Relaxed point defects in SiCAlN (Pmn21)

Each is one defect in a periodic cell, named by the atoms that it adds and removes. Nearby atoms may have rearranged, and its site needn't be the most stable one. Unless it was free, the lattice is the bulk crystal's, which may come from another functional.

One N vacancy (Al16C16N15Si16, charge -3), loosely relaxed in r2SCAN:
63
Lattice="-6.1736 5.3465 5.0368 -6.1736 5.3465 -5.0368 -6.1736 -5.3465 5.0368" pbc="T T T"
Si -7.716 4.906 -2.507
Al -9.2 7.592 -2.439
C -7.804 4.828 -0.661
C -10.832 4.997 -0.634
N -9.259 2.109 -0.51
N -6.177 2.158 -0.512
N -3.096 2.216 -0.542
N -9.236 7.509 -0.532
Si -9.24 0.38 0.004
Si -6.165 0.379 -0.008
Si -3.084 0.481 0.003
Al -10.809 3.112 0.01
Si -9.252 5.79 -0.009
Al -7.737 3.065 0.09
Al -4.651 3.163 0.064
Al -10.758 8.455 0.073
C -12.355 0.394 1.836
C -9.269 0.382 1.873
C -6.167 0.374 1.868
C -3.07 0.412 1.871
N -13.924 3.223 1.87
N -10.781 3.2 1.917
C -12.348 5.74 1.868
C -9.247 5.732 1.863
N -7.733 3.145 2.019
N -4.61 3.152 1.992
N -13.867 8.513 1.979
N -10.808 8.531 2.009
N -4.515 -2.117 2.099
Si -7.724 -0.453 2.507
Si -10.832 -0.405 2.525
Si -4.603 -0.419 2.546
Si -13.892 4.892 2.512
Si -10.792 4.904 2.51
Si -7.718 4.888 2.547
Al -9.305 2.23 2.592
Al -6.165 2.223 2.587
Al -15.4 7.576 2.612
Al -12.34 7.576 2.597
Al -9.241 7.587 2.562
Al -12.379 2.282 2.656
N -6.166 -3.175 4.432
C -10.888 -0.296 4.394
C -7.746 -0.33 4.378
C -16.966 4.94 4.399
C -13.875 4.909 4.377
C -10.752 5.03 4.366
C -7.732 4.978 4.404
N -9.302 2.208 4.52
N -6.177 2.196 4.518
Si -6.169 -4.888 5.012
Al -7.7 -2.203 5.023
Si -9.316 0.482 5.041
Si -6.194 0.459 5.039
Al -13.468 2.859 4.997
Si -12.548 0.546 5.094
Al -7.744 3.136 5.102
Al -10.955 3.166 5.125
C -9.274 0.392 6.912
C -12.35 0.272 6.976
N -13.913 3.192 7.064
Al -12.311 2.23 7.412
Si -10.807 -0.468 7.576

One N vacancy (Al16C16N15Si16, charge -2, atomic moments summing to 0.4 μB), relaxed in r2SCAN:
63
Lattice="-6.1736 5.3465 5.0368 -6.1736 5.3465 -5.0368 -6.1736 -5.3465 5.0368" pbc="T T T"
Si -7.712 4.919 -2.507
Al -9.212 7.582 -2.452
C -10.82 4.985 -0.659
C -7.766 4.888 -0.65
N -9.256 2.133 -0.531
N -6.177 2.169 -0.518
N -3.094 2.203 -0.538
N -9.209 7.51 -0.532
Si -9.242 0.4 0.005
Si -6.171 0.407 -0.015
Si -3.087 0.467 0.005
Al -10.803 3.117 0.012
Si -9.253 5.785 -0.008
Al -7.731 3.089 0.081
Al -4.646 3.153 0.067
Al -10.754 8.459 0.076
C -12.354 0.412 1.857
C -9.267 0.384 1.873
C -6.172 0.382 1.858
C -3.08 0.395 1.871
N -13.918 3.214 1.895
N -10.763 3.213 1.905
C -12.347 5.74 1.86
C -9.244 5.737 1.864
N -7.732 3.15 2.013
N -4.609 3.151 1.997
N -13.88 8.524 1.986
N -10.807 8.537 2.009
Si -10.828 -0.402 2.533
Si -7.72 -0.449 2.503
Si -4.624 -0.436 2.514
Si -13.89 4.899 2.514
Si -10.792 4.914 2.502
Al -9.296 2.229 2.583
Al -6.167 2.226 2.586
Al -12.344 2.319 2.622
Si -7.722 4.879 2.558
Al -15.424 7.575 2.584
Al -12.345 7.579 2.59
Al -9.246 7.589 2.568
C -10.872 -0.312 4.406
C -7.738 -0.344 4.375
C -16.964 4.946 4.411
C -13.878 4.92 4.382
C -10.771 5.017 4.364
C -7.731 4.971 4.413
N -6.168 -3.176 4.457
N -9.311 2.195 4.516
N -6.17 2.191 4.517
Si -6.169 -4.893 5.028
Al -7.706 -2.208 5.043
Si -9.301 0.465 5.041
Si -6.185 0.451 5.03
Al -13.569 2.911 5.018
Al -10.956 3.138 5.046
Al -7.744 3.129 5.106
Si -12.483 0.512 5.158
C -9.272 0.385 6.911
C -12.344 0.265 7.014
N -13.898 3.184 7.046
N -10.758 3.192 7.054
Al -12.338 2.199 7.501
Si -10.797 -0.477 7.591

One C vacancy (Al16C15N16Si16, charge -4), loosely relaxed in r2SCAN:
63
Lattice="-6.1736 5.3465 5.0368 -6.1736 5.3465 -5.0368 -6.1736 -5.3465 5.0368" pbc="T T T"
Si -7.49 5.115 -2.571
Al -9.193 7.541 -2.471
C -7.731 4.944 -0.623
C -10.802 4.969 -0.649
N -9.268 2.168 -0.524
N -6.171 2.175 -0.517
N -3.075 2.168 -0.524
N -9.254 7.516 -0.535
Si -9.272 0.426 0.016
Si -6.171 0.442 0.001
Si -3.068 0.426 0.015
Si -12.345 5.791 0.003
Si -9.243 5.775 0.001
Al -10.834 3.098 0.071
Al -7.731 3.128 0.064
Al -4.611 3.128 0.065
Al -10.8 8.492 0.094
Si -12.343 0.47 0.299
C -9.232 0.352 1.866
C -6.171 0.377 1.872
C -3.112 0.352 1.865
C -9.252 5.746 1.872
C -12.345 5.756 1.871
N -13.887 3.223 1.98
N -10.802 3.226 1.98
N -7.725 3.156 1.999
N -4.617 3.158 2.001
N -13.907 8.49 1.987
N -10.782 8.489 1.987
Si -7.727 -0.448 2.514
Si -4.616 -0.449 2.514
Si -11.03 -0.226 2.467
Al -12.344 1.907 2.451
Si -13.881 4.916 2.511
Si -10.807 4.918 2.511
Si -7.713 4.907 2.536
Al -9.324 2.194 2.566
Al -6.171 2.227 2.583
Al -15.422 7.595 2.582
Al -12.344 7.635 2.566
Al -9.268 7.595 2.581
N -6.171 -3.104 4.413
C -10.784 -0.402 4.416
C -7.713 -0.378 4.387
C -16.968 4.962 4.383
C -13.884 4.977 4.382
C -10.805 4.977 4.382
C -7.72 4.96 4.38
N -9.262 2.169 4.502
N -6.171 2.175 4.505
N -12.344 2.188 4.565
Si -12.345 0.438 5.007
Si -9.271 0.427 5.038
Al -7.682 -2.249 5.107
Al -13.877 3.117 5.08
Al -10.812 3.117 5.079
Al -7.715 3.146 5.129
C -12.344 0.362 6.897
C -9.262 0.398 6.91
N -13.893 3.174 7.011
N -10.797 3.173 7.01
Si -10.802 -0.438 7.575
Al -12.345 2.212 7.589

One C vacancy (Al16C15N16Si16, charge +2), loosely relaxed in r2SCAN:
63
Lattice="-6.1736 5.3465 5.0368 -6.1736 5.3465 -5.0368 -6.1736 -5.3465 5.0368" pbc="T T T"
Si -7.83 4.859 -2.473
Al -9.266 7.589 -2.443
C -10.8 4.963 -0.648
C -7.708 4.974 -0.65
N -9.25 2.176 -0.529
N -6.171 2.17 -0.524
N -3.092 2.177 -0.529
N -9.262 7.523 -0.521
Si -6.171 0.436 -0.004
Si -9.241 0.451 -0.012
Si -3.1 0.452 -0.011
Si -12.345 5.786 0.002
Si -9.274 5.801 0.003
Al -10.784 3.126 0.069
Al -7.706 3.109 0.073
Al -4.637 3.109 0.073
Al -10.807 8.458 0.056
C -9.254 0.406 1.855
C -6.171 0.393 1.864
C -3.086 0.406 1.856
C -12.345 5.731 1.867
C -9.265 5.728 1.868
N -13.884 3.156 1.991
N -10.805 3.157 1.991
N -7.712 3.183 1.997
N -4.631 3.182 1.996
N -13.871 8.545 1.988
N -10.819 8.545 1.987
Si -7.7 -0.443 2.53
Si -4.643 -0.443 2.53
Si -13.881 4.912 2.521
Si -10.809 4.913 2.522
Si -7.714 4.909 2.501
Si -10.683 -0.487 2.563
Al -9.25 2.242 2.593
Al -6.171 2.231 2.588
Al -12.344 2.272 2.601
Al -15.438 7.571 2.586
Al -12.345 7.567 2.598
Al -9.251 7.571 2.586
C -10.808 -0.372 4.386
C -7.715 -0.384 4.388
C -16.968 4.967 4.401
C -13.888 4.962 4.385
C -10.8 4.962 4.386
C -7.72 4.968 4.401
N -6.171 -3.173 4.534
N -12.344 2.158 4.496
N -9.254 2.177 4.515
N -6.171 2.172 4.514
Si -6.171 -4.895 4.858
Si -12.344 0.447 5.043
Si -9.242 0.455 5.038
Al -7.731 -2.22 5.106
Al -13.895 3.124 5.1
Al -10.795 3.124 5.1
Al -7.709 3.112 5.094
C -12.344 0.391 6.908
C -9.251 0.381 6.903
N -13.89 3.18 7.03
N -10.799 3.181 7.03
Si -10.801 -0.439 7.537
Al -12.344 2.244 7.599

One C vacancy (Al16C15N16Si16, charge -2), loosely relaxed in r2SCAN:
63
Lattice="-6.1736 5.3465 5.0368 -6.1736 5.3465 -5.0368 -6.1736 -5.3465 5.0368" pbc="T T T"
N -7.692 3.253 -3.033
N -4.652 3.255 -3.034
Al -9.236 7.565 -2.457
Si -7.749 5.057 -2.447
C -7.763 4.933 -0.564
C -10.809 4.97 -0.649
N -9.256 2.169 -0.529
N -6.171 2.173 -0.504
N -3.087 2.171 -0.53
N -9.276 7.522 -0.52
Si -9.249 0.436 0.012
Si -6.171 0.428 0.002
Si -3.092 0.438 0.011
Si -12.343 0.628 0.036
Si -12.344 5.791 0.008
Si -9.277 5.782 0.03
Al -10.82 3.115 0.06
Al -7.733 3.11 0.099
Al -4.61 3.111 0.098
Al -10.81 8.515 0.08
C -9.167 0.38 1.87
C -6.169 0.389 1.872
C -3.174 0.382 1.869
C -9.288 5.745 1.895
C -12.344 5.751 1.876
N -13.871 3.139 1.97
N -10.819 3.139 1.97
N -7.715 3.18 2.024
N -4.627 3.181 2.024
Al -12.34 1.668 2.336
Si -7.69 -0.448 2.513
Si -4.65 -0.449 2.513
Si -13.861 4.867 2.514
Si -10.826 4.867 2.513
Si -7.715 4.926 2.539
Si -10.769 -0.284 2.589
Al -9.281 2.217 2.58
Al -6.171 2.23 2.603
Al -15.409 7.615 2.579
Al -12.344 7.628 2.594
Al -9.281 7.616 2.578
N -6.172 -3.045 4.338
C -7.707 -0.375 4.388
C -16.986 5.003 4.403
C -13.879 4.951 4.38
C -10.809 4.951 4.38
C -7.702 5.003 4.404
C -10.753 -0.414 4.471
N -12.345 2.101 4.467
N -9.24 2.175 4.517
N -6.171 2.186 4.529
Si -12.345 0.41 5.032
Al -13.866 3.084 5.038
Al -10.825 3.084 5.038
Al -7.696 -2.231 5.097
Si -9.239 0.435 5.068
Al -7.707 3.167 5.117
C -12.345 0.372 6.902
C -9.227 0.398 6.933
N -13.897 3.177 6.979
N -10.792 3.176 6.978
Al -12.345 2.239 7.528
Si -10.8 -0.42 7.576

One C vacancy (Al16C15N16Si16, charge -3, atomic moments summing to 0.4 μB), loosely relaxed in r2SCAN:
63
Lattice="-6.1736 5.3465 5.0368 -6.1736 5.3465 -5.0368 -6.1736 -5.3465 5.0368" pbc="T T T"
Si -7.623 5.075 -2.506
Al -9.207 7.55 -2.464
C -7.744 4.938 -0.594
C -10.804 4.97 -0.649
N -9.263 2.169 -0.526
N -6.171 2.174 -0.51
N -3.08 2.169 -0.526
N -9.266 7.519 -0.528
Si -9.263 0.431 0.013
Si -6.171 0.435 0.002
Si -3.079 0.431 0.013
Si -12.345 5.79 0.005
Si -9.258 5.778 0.016
Al -10.828 3.107 0.066
Al -7.733 3.119 0.084
Al -4.61 3.119 0.085
Al -10.806 8.503 0.086
Si -12.344 0.567 0.161
C -9.204 0.362 1.867
C -6.171 0.384 1.872
C -3.138 0.362 1.867
C -9.267 5.748 1.885
C -12.344 5.755 1.874
N -13.88 3.189 1.974
N -10.809 3.19 1.973
N -7.722 3.164 2.014
N -4.62 3.164 2.014
N -13.889 8.543 1.998
N -10.8 8.543 1.996
Al -12.345 1.784 2.382
Si -7.71 -0.446 2.514
Si -4.632 -0.446 2.514
Si -10.893 -0.271 2.53
Si -13.874 4.894 2.511
Si -10.814 4.895 2.511
Si -7.714 4.913 2.539
Al -9.308 2.204 2.573
Al -6.171 2.227 2.595
Al -15.418 7.606 2.581
Al -12.344 7.63 2.581
Al -9.271 7.606 2.581
N -6.171 -3.075 4.365
C -10.772 -0.409 4.443
C -7.711 -0.376 4.387
C -16.983 4.986 4.395
C -13.883 4.965 4.38
C -10.806 4.966 4.38
C -7.706 4.985 4.396
N -12.345 2.146 4.522
N -9.25 2.172 4.509
N -6.171 2.18 4.518
Si -12.345 0.426 5.025
Al -7.688 -2.24 5.102
Si -9.257 0.431 5.052
Al -13.872 3.101 5.058
Al -10.817 3.101 5.058
Al -7.71 3.157 5.123
C -12.344 0.364 6.904
C -9.248 0.401 6.921
N -13.896 3.178 6.994
N -10.794 3.178 6.994
Al -12.345 2.227 7.55
Si -10.802 -0.433 7.575

One C vacancy (Al16C15N16Si16, charge +1, atomic moments summing to 0.5 μB), loosely relaxed in r2SCAN:
63
Lattice="-6.1736 5.3465 5.0368 -6.1736 5.3465 -5.0368 -6.1736 -5.3465 5.0368" pbc="T T T"
Si -7.747 4.844 -2.444
Al -9.258 7.583 -2.445
C -10.795 4.978 -0.653
C -7.72 4.957 -0.615
N -9.254 2.175 -0.526
N -6.171 2.168 -0.516
N -3.088 2.175 -0.526
N -9.264 7.525 -0.522
Si -9.262 0.446 -0.003
Si -6.171 0.433 -0.001
Si -3.079 0.446 -0.003
Al -10.792 3.138 0.049
Si -9.27 5.799 0.011
Al -7.712 3.105 0.086
Al -4.63 3.105 0.087
Al -10.81 8.478 0.062
C -9.298 0.394 1.868
C -6.171 0.392 1.867
C -3.044 0.394 1.869
C -12.345 5.721 1.866
C -9.263 5.724 1.876
N -13.883 3.156 1.979
N -10.806 3.156 1.979
N -7.712 3.179 2.009
N -4.63 3.179 2.01
N -13.871 8.519 1.994
N -10.818 8.519 1.994
Si -7.72 -0.442 2.523
Si -4.622 -0.441 2.523
Al -12.344 2.174 2.501
Si -13.881 4.903 2.521
Si -10.808 4.904 2.521
Si -7.705 4.916 2.521
Si -10.767 -0.503 2.594
Al -9.258 2.236 2.591
Al -6.171 2.23 2.599
Al -15.438 7.57 2.584
Al -12.344 7.554 2.598
Al -9.251 7.57 2.583
N -6.171 -3.087 4.431
C -10.795 -0.39 4.423
C -7.72 -0.369 4.383
N -12.345 2.138 4.45
C -16.991 4.988 4.409
C -13.892 4.964 4.387
C -10.798 4.964 4.388
C -7.698 4.988 4.408
N -9.252 2.179 4.515
N -6.171 2.177 4.521
Si -6.172 -4.787 4.964
Si -12.344 0.435 5.044
Si -6.171 0.442 5.036
Si -9.245 0.452 5.048
Al -7.724 -2.208 5.085
Al -13.887 3.116 5.073
Al -10.803 3.116 5.073
Al -7.706 3.132 5.099
C -12.344 0.397 6.903
C -9.253 0.378 6.913
N -13.899 3.186 7.002
N -10.79 3.186 7.002
Si -10.81 -0.43 7.558
Al -12.344 2.259 7.57

One Al vacancy (Al15C16N16Si16, charge -3), relaxed in r2SCAN:
63
Lattice="-6.1736 5.3465 5.0368 -6.1736 5.3465 -5.0368 -6.1736 -5.3465 5.0368" pbc="T T T"
Si -7.681 4.929 -2.531
Al -9.204 7.585 -2.47
C -10.805 4.972 -0.654
C -7.715 4.957 -0.65
N -9.263 2.163 -0.529
N -6.173 2.173 -0.525
N -3.081 2.163 -0.529
N -9.261 7.518 -0.533
Si -12.346 0.424 0.023
Si -9.257 0.435 -0.002
Si -6.173 0.431 -0.011
Si -3.087 0.435 -0.002
Si -12.346 5.784 0.007
Si -9.251 5.789 0.001
Al -10.829 3.104 0.115
Al -7.73 3.119 0.072
Al -4.615 3.118 0.072
Al -10.793 8.473 0.081
C -12.346 0.219 1.798
C -9.261 0.382 1.867
C -6.172 0.384 1.865
C -3.083 0.382 1.866
N -14.038 3.269 1.927
N -10.653 3.269 1.926
C -12.345 5.738 1.867
C -9.234 5.763 1.866
N -7.705 3.156 1.997
N -4.64 3.157 1.996
N -13.915 8.495 2.007
N -10.777 8.495 2.006
Si -10.838 -0.417 2.506
Si -7.723 -0.434 2.52
Si -4.621 -0.434 2.52
Si -13.9 4.875 2.492
Si -10.791 4.875 2.492
Si -7.72 4.893 2.519
Al -9.314 2.239 2.567
Al -6.172 2.228 2.587
Al -15.452 7.578 2.592
Al -12.346 7.578 2.577
Al -9.24 7.579 2.592
C -10.802 -0.39 4.387
C -7.713 -0.375 4.383
C -16.959 4.954 4.376
C -13.89 4.97 4.379
C -10.803 4.97 4.379
C -7.733 4.954 4.376
N -6.173 -3.189 4.471
N -9.257 2.171 4.504
N -6.172 2.181 4.52
N -12.346 2.157 4.788
Si -9.267 0.443 5.038
Si -12.346 0.466 5.047
Al -13.86 3.104 5.069
Al -10.832 3.104 5.069
Al -7.725 3.126 5.118
Al -7.689 -2.242 5.152
C -12.346 0.324 6.929
C -9.283 0.416 6.903
N -13.906 3.201 7.039
N -10.786 3.201 7.038
Al -12.346 2.218 7.546
Si -10.798 -0.453 7.556

One Si vacancy (Al16C16N16Si15, charge -4), relaxed in r2SCAN:
63
Lattice="-6.1736 5.3465 5.0368 -6.1736 5.3465 -5.0368 -6.1736 -5.3465 5.0368" pbc="T T T"
Si -7.673 4.935 -2.529
Al -9.269 7.583 -2.446
C -10.784 4.98 -0.65
C -7.739 4.934 -0.632
N -9.256 2.167 -0.534
N -6.172 2.176 -0.54
N -3.089 2.167 -0.534
N -9.242 7.487 -0.523
Si -9.292 0.4 -0.022
Si -6.173 0.448 0.002
Si -3.053 0.4 -0.022
Al -10.836 3.092 0.044
Si -9.254 5.776 0.004
Al -7.726 3.11 0.056
Al -4.619 3.11 0.056
Al -10.806 8.5 0.056
C -9.261 0.386 1.866
C -6.173 0.38 1.875
C -3.085 0.386 1.866
C -12.346 5.727 1.861
C -9.268 5.741 1.854
C -12.347 0.384 2.042
N -7.704 3.145 1.957
N -4.642 3.146 1.957
N -13.903 3.189 2.002
N -10.79 3.188 2.001
N -13.893 8.51 1.996
N -10.8 8.51 1.996
Si -10.847 -0.411 2.508
Si -7.729 -0.443 2.52
Si -4.616 -0.442 2.52
Al -12.346 2.187 2.543
Si -13.898 4.913 2.529
Si -10.794 4.913 2.529
Al -9.251 2.236 2.591
Al -6.173 2.233 2.582
Si -7.731 4.896 2.566
Al -15.44 7.572 2.58
Al -12.346 7.584 2.568
Al -9.253 7.572 2.58
C -16.779 4.823 4.308
C -7.912 4.824 4.308
N -6.173 -2.915 4.424
C -10.78 -0.412 4.404
C -7.734 -0.366 4.386
C -13.853 4.989 4.395
C -10.839 4.989 4.395
N -9.277 2.14 4.514
N -12.347 2.19 4.52
N -6.173 2.153 4.51
Si -12.346 0.426 5.01
Si -9.265 0.429 5.041
Si -6.173 0.423 5.024
Al -7.683 -2.254 5.081
Al -13.895 3.132 5.088
Al -10.798 3.131 5.088
Al -7.713 3.154 5.093
C -12.346 0.365 6.894
C -9.251 0.395 6.891
N -13.903 3.18 7.005
N -10.789 3.181 7.005
Si -10.787 -0.45 7.603
Al -12.346 2.2 7.684

One Si vacancy (Al16C16N16Si15, charge -3, atomic moments summing to 0.5 μB), loosely relaxed in r2SCAN:
63
Lattice="-6.1736 5.3465 5.0368 -6.1736 5.3465 -5.0368 -6.1736 -5.3465 5.0368" pbc="T T T"
Si -7.669 4.931 -2.524
Al -9.259 7.576 -2.451
C -10.785 4.985 -0.654
C -7.738 4.94 -0.63
N -9.261 2.171 -0.531
N -6.174 2.171 -0.534
N -3.086 2.168 -0.529
N -9.247 7.5 -0.526
Si -9.291 0.435 0.002
Si -6.175 0.443 0.002
Si -3.051 0.427 -0.005
Al -10.842 3.102 0.043
Si -9.256 5.78 0
Al -7.726 3.112 0.057
Al -4.62 3.109 0.059
Al -10.812 8.472 0.074
C -9.264 0.386 1.872
C -6.173 0.378 1.871
C -3.08 0.384 1.868
C -12.345 5.726 1.862
C -9.265 5.74 1.856
C -12.343 0.375 2.03
N -13.9 3.187 1.997
N -10.791 3.188 1.997
N -7.707 3.151 1.964
N -4.638 3.152 1.968
N -13.892 8.508 1.999
N -10.8 8.509 2
Si -10.848 -0.415 2.518
Si -7.727 -0.444 2.521
Si -4.617 -0.444 2.518
Al -12.344 2.184 2.533
Si -13.895 4.908 2.52
Si -10.795 4.909 2.521
Si -7.722 4.898 2.532
Al -9.259 2.233 2.589
Al -6.174 2.228 2.582
Al -15.44 7.575 2.581
Al -12.346 7.579 2.575
Al -9.252 7.574 2.583
C -16.799 4.83 4.308
C -7.891 4.827 4.306
N -6.171 -2.936 4.427
C -10.781 -0.41 4.411
C -7.733 -0.364 4.386
C -13.878 4.975 4.388
C -10.822 4.977 4.389
N -9.273 2.148 4.514
N -12.346 2.189 4.513
N -6.173 2.154 4.509
Si -12.346 0.433 5.001
Si -9.263 0.43 5.04
Si -6.172 0.421 5.025
Al -7.676 -2.248 5.08
Al -13.889 3.122 5.092
Al -10.802 3.123 5.091
Al -7.71 3.128 5.106
C -12.348 0.378 6.894
C -9.254 0.391 6.897
N -13.904 3.182 7.006
N -10.789 3.181 7.005
Si -10.802 -0.446 7.564
Al -12.347 2.218 7.681

One interstitial N atom (Al16C16N17Si16, charge +1), loosely relaxed in r2SCAN:
65
Lattice="-6.1736 5.3465 5.0368 -6.1736 5.3465 -5.0368 -6.1736 -5.3465 5.0368" pbc="T T T"
Si -7.715 4.862 -2.531
C -10.798 4.955 -0.66
C -7.723 4.954 -0.661
N -9.261 7.622 -0.679
N -9.26 2.161 -0.493
N -6.176 2.158 -0.519
N -3.087 2.16 -0.495
Si -9.26 5.905 -0.258
Si -12.337 0.436 0.019
Si -9.261 0.428 0.014
Si -6.183 0.436 0.02
Si -3.087 0.408 0.006
Si -12.326 5.763 0.013
Al -10.792 3.108 0.099
Al -7.729 3.108 0.1
Al -4.656 3.116 0.074
Al -10.798 8.481 0.055
C -9.261 6.187 1.57
C -12.365 0.347 1.874
C -9.26 0.345 1.878
C -6.156 0.347 1.875
C -3.087 0.36 1.873
C -12.282 5.682 1.887
N -10.879 3.023 2.039
N -7.642 3.024 2.04
N -13.876 3.177 1.978
N -4.645 3.176 1.978
N -9.26 4.91 1.968
N -13.892 8.476 2.012
N -10.831 8.547 1.991
Si -4.633 -0.485 2.506
Si -10.821 -0.427 2.53
Si -7.7 -0.428 2.53
Al -3.087 2.263 2.486
Si -13.888 4.893 2.532
Al -12.415 2.148 2.619
Al -6.107 2.148 2.619
Al -9.26 2.161 2.606
Si -10.907 4.675 2.632
Si -7.614 4.675 2.632
Al -15.434 7.546 2.616
Al -12.333 7.546 2.599
Al -9.262 7.787 2.667
C -10.813 -0.389 4.399
C -7.708 -0.388 4.399
C -10.817 4.927 4.43
C -7.704 4.929 4.43
C -16.982 4.971 4.391
C -13.886 4.972 4.391
N -6.173 -3.188 4.518
N -12.37 2.146 4.546
N -9.261 2.148 4.528
N -6.153 2.145 4.546
Si -12.369 0.416 5.049
Si -9.261 0.419 5.049
Al -7.693 -2.23 5.111
Al -13.898 3.135 5.092
Al -10.808 3.068 5.136
Al -7.714 3.069 5.136
C -12.412 0.336 6.922
C -9.261 0.364 6.913
N -10.804 3.128 7.049
N -13.865 3.2 7.029
Si -10.807 -0.454 7.569
Al -12.362 2.199 7.636

One interstitial N atom (Al16C16N17Si16, charge +3), loosely relaxed in r2SCAN:
65
Lattice="-6.1736 5.3465 5.0368 -6.1736 5.3465 -5.0368 -6.1736 -5.3465 5.0368" pbc="T T T"
Si -7.695 4.847 -2.551
Al -3.086 2.515 -2.326
C -10.816 4.94 -0.658
C -7.704 4.939 -0.658
N -9.26 7.602 -0.7
N -6.178 2.149 -0.512
N -3.088 2.137 -0.504
N -9.26 2.152 -0.493
Si -9.26 5.879 -0.527
Si -12.314 0.436 0.033
Si -9.261 0.419 0.014
Si -6.207 0.436 0.034
Si -3.087 0.407 0.034
Si -12.349 5.759 0.008
Al -10.804 8.463 0.035
Al -10.797 3.087 0.073
Al -7.723 3.087 0.073
Al -4.667 3.108 0.081
C -9.258 6.019 1.357
C -12.347 0.35 1.88
C -9.26 0.349 1.881
C -6.175 0.351 1.882
C -3.087 0.359 1.909
C -12.322 5.694 1.887
N -10.824 3.116 2.023
N -7.702 3.115 2.023
N -13.862 3.174 1.974
N -4.659 3.173 1.975
N -13.889 8.474 2.019
N -10.813 8.5 1.981
N -9.263 5.259 2.296
Si -4.653 -0.499 2.486
Si -10.81 -0.434 2.53
Si -7.71 -0.434 2.531
Al -3.087 2.292 2.459
Si -13.909 4.891 2.534
Al -12.385 2.159 2.606
Al -9.264 2.168 2.622
Al -6.138 2.161 2.605
Al -15.435 7.537 2.618
Al -12.342 7.542 2.608
Si -11.04 4.7 2.694
Si -7.478 4.697 2.695
C -10.805 -0.411 4.392
C -7.716 -0.41 4.393
C -16.978 4.957 4.394
C -13.89 4.959 4.394
N -6.169 -3.197 4.526
N -12.358 2.135 4.533
N -9.26 2.14 4.532
N -6.164 2.134 4.532
C -10.83 4.92 4.471
C -7.691 4.92 4.47
Si -12.344 0.412 5.044
Si -9.261 0.407 5.049
Al -7.682 -2.238 5.117
Al -10.806 3.044 5.148
Al -7.715 3.043 5.148
Al -13.892 3.118 5.071
C -12.374 0.349 6.923
C -9.261 0.361 6.91
N -13.881 3.154 7.017
N -10.807 3.128 7.056
Si -10.787 -0.456 7.571
Al -12.352 2.196 7.646

One interstitial N atom (Al16C16N17Si16, charge -1), loosely relaxed in r2SCAN:
65
Lattice="-6.1736 5.3465 5.0368 -6.1736 5.3465 -5.0368 -6.1736 -5.3465 5.0368" pbc="T T T"
Si -7.717 4.902 -2.514
Al -9.311 7.568 -2.462
N -6.189 2.191 -0.589
C -10.806 4.952 -0.649
C -7.73 4.963 -0.646
N -9.256 2.163 -0.5
N -3.112 2.165 -0.511
N -9.273 7.531 -0.529
Si -6.066 0.463 -0.068
Si -12.355 0.442 0.012
Si -3.083 0.424 -0.003
Si -9.268 5.799 -0.005
Si -9.257 0.433 0.052
Al -10.803 3.108 0.071
Al -7.713 3.108 0.087
Al -4.668 3.101 0.099
Al -10.822 8.471 0.059
C -5.686 0.561 1.675
C -12.355 5.703 1.848
C -9.272 5.776 1.849
C -12.406 0.39 1.875
C -9.498 0.364 1.897
C -3.02 0.374 1.862
N -7.754 -2.12 2.012
N -7.109 0.781 1.961
N -13.909 3.168 2.022
N -10.798 3.162 1.977
N -7.737 3.296 1.99
N -4.644 3.26 2.012
N -13.902 8.518 1.98
N -10.85 8.516 1.991
Si -4.524 -0.453 2.527
Si -13.897 4.901 2.537
Si -10.783 4.892 2.471
Si -7.729 4.972 2.516
Si -10.934 -0.454 2.551
Si -8.014 -0.443 2.605
Al -12.35 2.228 2.593
Al -9.216 2.204 2.564
Al -6.203 2.275 2.565
Al -15.423 7.564 2.605
Al -12.374 7.554 2.552
Al -9.305 7.584 2.592
C -10.746 4.933 4.3
C -10.846 -0.394 4.421
C -7.775 -0.426 4.436
C -16.984 4.979 4.397
C -13.856 4.982 4.416
C -7.71 4.977 4.38
N -6.189 -3.165 4.528
N -12.356 2.181 4.524
N -9.263 2.157 4.511
N -6.185 2.162 4.503
Si -6.201 0.423 5.01
Al -7.744 -2.249 5.142
Si -12.37 0.449 5.059
Si -9.292 0.435 5.068
Al -13.896 3.144 5.106
Al -10.8 3.128 5.096
Al -7.729 3.121 5.087
C -12.359 0.45 6.922
C -9.258 0.397 6.931
N -10.782 3.158 7.041
Si -10.817 -0.387 7.574
Al -12.361 2.285 7.636

One interstitial N atom (Al16C16N17Si16, charge -3), loosely relaxed in r2SCAN:
65
Lattice="-6.1736 5.3465 5.0368 -6.1736 5.3465 -5.0368 -6.1736 -5.3465 5.0368" pbc="T T T"
N -4.627 3.251 -3.024
Si -7.718 4.944 -2.633
Al -9.263 7.549 -2.424
N -9.305 2.051 -0.787
C -7.674 5.068 -0.826
C -10.808 4.926 -0.669
N -6.196 2.178 -0.584
N -3.116 2.246 -0.497
N -9.236 7.499 -0.515
Al -7.804 3.151 -0.318
Si -9.286 0.435 -0.075
Si -6.197 0.46 -0.002
Si -3.108 0.495 0.001
Al -4.678 3.14 0.066
Si -9.236 5.628 0.075
Si -12.311 5.729 0.054
Al -10.735 8.447 0.113
Al -10.573 3.158 0.167
N -8.706 3.67 1.093
C -12.336 0.423 1.821
C -9.26 0.451 1.82
C -6.17 0.383 1.865
C -3.132 0.392 1.853
C -12.412 5.699 1.903
C -9.371 5.87 1.935
N -13.898 8.539 1.919
N -4.635 3.136 1.992
N -13.925 3.157 1.99
N -10.93 3.197 2.1
Si -7.859 4.738 2.424
Si -4.642 -0.471 2.515
Si -10.808 -0.369 2.496
Si -7.727 -0.391 2.512
Al -9.161 2.39 2.474
Si -13.934 4.877 2.524
Al -12.355 7.589 2.477
Al -12.394 2.225 2.608
Si -10.854 4.933 2.553
Al -9.285 7.645 2.631
Al -6.054 2.14 2.76
N -7.508 3.083 2.971
C -10.818 -0.369 4.36
C -7.715 -0.361 4.382
C -17.015 4.926 4.366
C -13.902 4.937 4.392
C -10.829 5.004 4.407
C -7.76 5.124 4.411
N -6.107 -3.13 4.517
N -12.372 2.184 4.526
N -9.34 2.15 4.59
N -6.003 2.069 4.708
Al -7.67 3.134 4.836
Si -6.196 -4.864 5.005
Si -12.366 0.44 5.002
Si -9.283 0.446 5.018
Al -7.688 -2.224 5.097
Al -13.907 3.096 5.123
Al -10.829 3.138 5.066
C -12.42 0.325 6.866
C -9.303 0.307 6.868
N -13.901 3.204 7.05
N -10.851 3.167 6.978
Al -9.29 2.192 7.427
Si -10.866 -0.479 7.537
Al -12.362 2.198 7.63
